Relaxed surfaces of EuDy2WTa2N6 (Cmcm)

Miller indices refer to the conventional cell with roughly a = 9.4 Å, b = 5.5 Å, c = 11.3 Å. A slab's termination, or an adsorbate's site, needn't be the most stable one. Unless it was free, the lattice is the bulk crystal's, which may come from another functional.

A (001) slab (8 Dy, 4 Eu, 24 N, 8 Ta and 4 W atoms, net moment 28.9 μB), relaxed in r2SCAN:
48
Lattice="5.4415 0 0 0 9.4256 0 0 0 26.7453" pbc="T T F"
Eu 5.411 9.375 7.76
Dy 2.7 1.831 8.037
Dy 0.072 6.017 8.051
N 1.829 0.082 9.242
N 4.579 7.751 9.238
N 4.496 1.569 9.288
N 1.808 3.188 9.387
N 4.571 4.697 9.397
N 1.768 6.224 9.362
Ta 3.575 6.274 10.538
Ta 0.931 7.872 10.535
W 3.63 9.382 10.529
Ta 0.867 1.592 10.563
Ta 3.651 3.19 10.591
W 0.939 4.674 10.634
N 1.861 0.004 11.797
N 4.506 1.595 11.822
N 4.517 7.819 11.79
N 1.802 3.106 11.872
N 4.575 4.725 11.881
N 1.782 6.321 11.851
Dy 2.726 1.569 13.332
Eu 0.007 9.416 13.332
Dy 5.436 3.144 13.414
Eu 2.714 4.722 13.413
Dy 5.434 6.292 13.358
Dy 2.728 7.846 13.387
N 0.919 1.607 14.873
N 3.657 3.118 14.923
N 0.86 4.708 14.949
N 0.939 7.818 14.894
N 3.587 9.413 14.865
N 3.645 6.319 14.955
W 1.782 0.039 16.111
Ta 4.512 1.523 16.154
Ta 1.854 3.121 16.182
W 4.533 4.756 16.216
Ta 1.789 6.267 16.211
Ta 4.587 7.865 16.207
N 3.591 0.016 17.348
N 0.913 1.525 17.358
N 0.953 7.914 17.383
N 3.666 3.144 17.457
N 0.892 4.63 17.504
N 3.584 6.388 17.507
Dy 0.021 2.882 18.709
Dy 2.649 8.121 18.694
Eu 2.751 4.764 18.985

A (001) slab (4 Dy, 2 Eu, 12 N, 4 Ta and 2 W atoms, net moment 16.2 μB), relaxed in r2SCAN with the first 12 atoms held:
24
Lattice="5.4415 0 0 -2.7208 4.7128 0 0 0 25.1945" pbc="T T F"
W 3.642 0 10.551
Ta 0.898 1.562 10.551
Ta 3.619 3.151 10.551
N 1.856 0 11.822
N 4.511 1.607 11.819
N 1.791 3.106 11.819
Eu 0 0 13.373
Dy 2.721 1.572 13.373
Dy 0 3.141 13.373
N 3.585 0 14.924
N 0.93 1.607 14.926
N -1.791 3.106 14.926
Eu 0.007 0 7.114
Dy 2.727 1.564 7.906
Dy 0.006 3.149 7.906
N 1.797 0 9.276
N -0.895 1.551 9.268
N 1.826 3.162 9.268
W 1.868 0 16.263
Ta -0.781 1.542 16.345
Ta 1.94 3.171 16.345
N 3.789 0 17.294
N 1.216 1.535 17.287
N -1.505 3.177 17.287

A (310) slab (16 Dy, 8 Eu, 48 N, 16 Ta and 8 W atoms, net moment 55.3 μB), relaxed in r2SCAN:
96
Lattice="9.4252 0 0 0 11.2853 0 0 0 27.2649" pbc="T T F"
Ta 4.671 2.821 8.126
Ta 7.87 2.821 8.101
W 1.559 2.821 8.161
N 3.14 1.506 8.668
N 6.296 1.528 8.682
N 9.398 1.504 8.715
N 3.14 4.137 8.668
N 6.296 4.114 8.682
N 9.398 4.139 8.715
Eu 4.713 6.03 8.996
Eu 4.713 10.898 8.996
Dy 1.568 5.666 9.453
Dy 7.845 5.705 9.486
Dy 7.845 11.223 9.486
Dy 1.568 11.262 9.453
N 9.409 7.162 10.445
N 9.409 9.766 10.445
W 6.245 2.821 10.545
N 3.1 7.14 10.491
N 6.325 7.163 10.507
N 3.1 9.788 10.491
N 6.325 9.765 10.507
Ta 3.194 2.821 10.566
Ta 9.413 2.821 10.553
N 1.62 1.525 11.337
N 7.811 1.528 11.34
N 1.62 4.118 11.337
N 7.811 4.115 11.34
Ta 1.559 8.464 11.327
Ta 4.719 8.464 11.344
N 4.708 1.536 11.41
N 4.708 4.106 11.41
W 7.86 8.464 11.366
Dy 3.164 0.006 12.22
Dy 6.26 0.024 12.221
Dy 3.164 5.636 12.22
Dy 6.26 5.619 12.221
Eu 0.004 0.01 12.287
Eu 0.004 5.632 12.287
N 4.715 7.198 13.097
N 4.715 9.73 13.097
W 1.557 2.821 13.232
Ta 4.714 2.821 13.245
Ta 7.862 2.821 13.227
N 1.612 7.194 13.161
N 7.814 7.191 13.17
N 1.612 9.734 13.161
N 7.814 9.737 13.17
W 3.154 8.464 14.033
Ta 6.275 8.464 14.038
Ta 9.423 8.464 14.02
N 6.323 1.548 14.095
N 3.1 1.551 14.104
N 3.1 4.091 14.104
N 6.323 4.095 14.095
N 9.422 1.555 14.168
N 9.422 4.087 14.168
Dy 1.547 5.649 15.044
Eu 4.708 5.653 14.978
Dy 7.877 5.667 15.044
Dy 1.547 11.279 15.044
Eu 4.708 11.275 14.978
Dy 7.877 11.261 15.044
Ta 3.152 2.821 15.938
W 6.277 2.821 15.899
Ta 9.418 2.821 15.92
N 0.004 7.179 15.855
N 3.091 7.167 15.928
N 6.326 7.171 15.925
N 0.004 9.749 15.855
N 3.091 9.761 15.928
N 6.326 9.757 15.925
Ta 1.518 8.464 16.699
Ta 4.724 8.464 16.712
W 7.892 8.464 16.72
N 1.612 1.497 16.774
N 4.728 1.519 16.82
N 7.812 1.521 16.757
N 1.612 4.145 16.774
N 4.728 4.123 16.82
N 7.812 4.122 16.757
Dy 3.144 0.024 17.812
Dy 6.292 0.063 17.779
Dy 3.144 5.619 17.812
Dy 6.292 5.58 17.779
Eu -0.001 0.387 18.269
Eu -0.001 5.255 18.269
N 1.572 7.148 18.597
N 4.739 7.147 18.55
N 7.841 7.171 18.583
N 1.572 9.78 18.597
N 4.739 9.781 18.55
N 7.841 9.757 18.583
Ta 0.041 8.464 19.139
W 3.152 8.464 19.104
Ta 6.267 8.464 19.164

A (010) slab (16 Dy, 8 Eu, 48 N, 16 Ta and 8 W atoms, net moment 54.3 μB), relaxed in r2SCAN:
96
Lattice="9.4256 0 0 0 11.2853 0 0 0 27.2677" pbc="T T F"
Ta 1.616 8.464 8.101
Ta 7.81 8.464 8.101
W 4.713 8.464 8.197
N 3.13 7.149 8.688
N 6.295 7.149 8.688
N 0 7.165 8.687
N 0 9.763 8.687
N 3.13 9.779 8.688
N 6.295 9.779 8.688
Eu 4.713 0.383 8.966
Eu 4.713 5.26 8.966
Dy 1.578 0.038 9.486
Dy 7.848 0.038 9.486
Dy 1.578 5.605 9.486
Dy 7.848 5.605 9.486
N 0 1.497 10.43
N 0 4.146 10.43
N 3.127 1.513 10.492
N 6.299 1.513 10.492
N 3.127 4.13 10.492
N 6.299 4.13 10.492
W 0 8.464 10.54
Ta 3.171 8.464 10.574
Ta 6.255 8.464 10.574
Ta 1.58 2.821 11.33
Ta 7.846 2.821 11.33
N 1.614 7.167 11.344
N 7.811 7.167 11.344
N 1.614 9.761 11.344
N 7.811 9.761 11.344
W 4.713 2.821 11.354
N 4.713 7.181 11.428
N 4.713 9.747 11.428
Dy 3.171 5.646 12.223
Dy 6.254 5.646 12.223
Dy 3.171 11.282 12.223
Dy 6.254 11.282 12.223
Eu 0 5.653 12.289
Eu 0 11.275 12.289
N 4.713 1.552 13.108
N 4.713 4.091 13.108
N 1.611 1.551 13.16
N 7.814 1.551 13.16
N 1.611 4.091 13.16
N 7.814 4.091 13.16
Ta 1.567 8.464 13.23
Ta 7.859 8.464 13.23
W 4.713 8.464 13.267
W 0 2.821 14.001
Ta 3.146 2.821 14.037
Ta 6.28 2.821 14.037
N 3.102 7.194 14.108
N 6.324 7.194 14.108
N 3.102 9.734 14.108
N 6.324 9.734 14.108
N 0 7.194 14.16
N 0 9.734 14.16
Dy 1.542 0.004 15.044
Eu 4.713 0.011 14.979
Dy 7.884 0.004 15.044
Dy 1.542 5.639 15.044
Eu 4.713 5.632 14.979
Dy 7.884 5.639 15.044
N 0 1.538 15.84
N 0 4.104 15.84
N 3.099 1.525 15.924
N 6.327 1.525 15.924
N 3.099 4.118 15.924
N 6.327 4.118 15.924
W 0 8.464 15.914
Ta 3.133 8.464 15.938
Ta 6.292 8.464 15.938
Ta 1.542 2.821 16.693
W 4.713 2.821 16.728
Ta 7.884 2.821 16.693
N 4.713 7.139 16.837
N 1.586 7.156 16.775
N 7.84 7.156 16.775
N 1.586 9.772 16.775
N 4.713 9.789 16.837
N 7.84 9.772 16.775
Dy 3.135 5.681 17.782
Dy 6.291 5.681 17.782
Dy 3.135 11.247 17.782
Dy 6.291 11.247 17.782
Eu 0 6.026 18.302
Eu 0 10.902 18.302
N 1.583 1.507 18.58
N 4.713 1.522 18.58
N 7.843 1.507 18.58
N 1.583 4.136 18.58
N 4.713 4.121 18.58
N 7.843 4.136 18.58
W 0 2.821 19.07
Ta 3.097 2.821 19.166
Ta 6.329 2.821 19.166

A (312) slab (20 Dy, 10 Eu, 60 N, 20 Ta and 10 W atoms, net moment 66.2 μB), relaxed in r2SCAN:
120
Lattice="9.4252 0 0 0.0003 12.5288 0 0 0 28.2829" pbc="T T F"
N 6.347 2.359 7.894
N 3.089 2.5 7.919
N 9.422 2.605 8.04
Eu 4.722 3.973 8.657
Eu 0 10.165 8.806
Dy 1.603 3.849 8.896
Dy 7.833 3.835 8.905
N 7.836 12.044 9.038
N 1.588 12.052 9.014
Ta 3.171 1.004 9.052
W 6.266 1.029 9.102
Ta 9.422 0.992 9.067
Dy 3.151 10.217 9.144
Dy 6.28 10.299 9.131
N 4.715 11.986 9.053
N 4.705 8.359 9.345
N 1.602 8.338 9.419
N 7.821 8.34 9.445
Ta 0.012 6.897 9.816
Ta 6.272 6.921 9.829
W 3.14 6.93 9.889
N 1.619 1.772 10.278
N 4.687 1.759 10.323
N 7.832 1.782 10.288
N 9.42 4.925 10.609
N 3.143 4.921 10.677
N 6.288 4.916 10.662
W 1.551 12.292 11.329
Ta 7.879 12.3 11.341
Ta 4.711 12.286 11.355
N 0.005 10.762 11.473
N 3.104 10.777 11.452
N 6.319 10.782 11.456
Dy 6.267 2.832 11.622
Dy 3.159 2.854 11.649
Eu 0.001 2.82 11.681
Eu 4.711 9.031 11.694
Dy 1.561 9.066 11.663
Dy 7.874 9.078 11.661
N 9.414 7.225 11.809
N 3.098 7.185 11.904
N 6.342 7.208 11.866
Ta 1.562 5.637 12.096
W 7.857 5.643 12.098
Ta 4.717 5.654 12.086
N -0.001 0.509 12.713
N 3.104 0.535 12.661
N 6.318 0.529 12.666
N 1.614 3.721 13.212
N 7.809 3.726 13.2
N 4.717 3.755 13.157
Ta 0.007 11.113 13.74
Ta 3.149 11.118 13.732
W 6.27 11.115 13.725
N 1.603 9.597 13.982
N 4.712 9.569 14.028
N 7.822 9.599 13.976
Dy 1.579 1.53 14.14
Eu 4.712 1.537 14.141
Dy 7.845 1.544 14.143
Eu 0 7.802 14.141
Dy 3.132 7.795 14.14
Dy 6.293 7.809 14.143
N 1.602 6.004 14.307
N 4.713 6.035 14.254
N 7.821 6.006 14.301
Ta 9.418 4.49 14.543
W 3.155 4.488 14.558
Ta 6.276 4.485 14.55
N 4.708 11.848 15.126
N 1.616 11.877 15.083
N 7.811 11.882 15.071
N 3.106 2.546 15.617
N 6.32 2.54 15.622
N 0 2.566 15.569
Ta 4.708 9.949 16.197
W 1.568 9.961 16.185
Ta 7.862 9.966 16.187
N 3.083 8.396 16.417
N 6.326 8.419 16.379
N 0.011 8.378 16.474
Dy 6.265 0.221 16.634
Eu 9.423 0.254 16.601
Dy 1.55 6.525 16.622
Dy 7.864 6.538 16.62
Eu 4.714 6.572 16.589
Dy 3.157 0.243 16.661
N 3.105 4.822 16.827
N 6.321 4.827 16.831
N 9.419 4.841 16.81
Ta 1.546 3.303 16.942
Ta 4.713 3.318 16.928
W 7.874 3.311 16.954
N 3.137 10.687 17.621
N 6.282 10.682 17.606
N 0.005 10.678 17.674
N 1.593 1.292 17.995
N 4.737 1.315 17.96
N 7.805 1.303 18.005
W 6.284 8.673 18.394
Ta 3.153 8.682 18.454
Ta 9.413 8.707 18.467
N 1.603 7.263 18.838
N 4.72 7.244 18.938
N 7.823 7.265 18.864
Dy 6.274 5.386 19.138
W 3.158 2.046 19.181
Ta 0.002 2.082 19.216
Ta 6.253 2.071 19.231
N 1.588 3.559 19.245
N 4.709 3.617 19.23
Dy 3.144 5.304 19.152
N 7.836 3.551 19.269
Dy 1.591 11.769 19.378
Dy 7.822 11.754 19.387
Eu -0.001 5.438 19.477
Eu 4.703 11.63 19.626
N 0.002 0.47 20.243
N 6.336 0.574 20.364
N 3.078 0.715 20.389
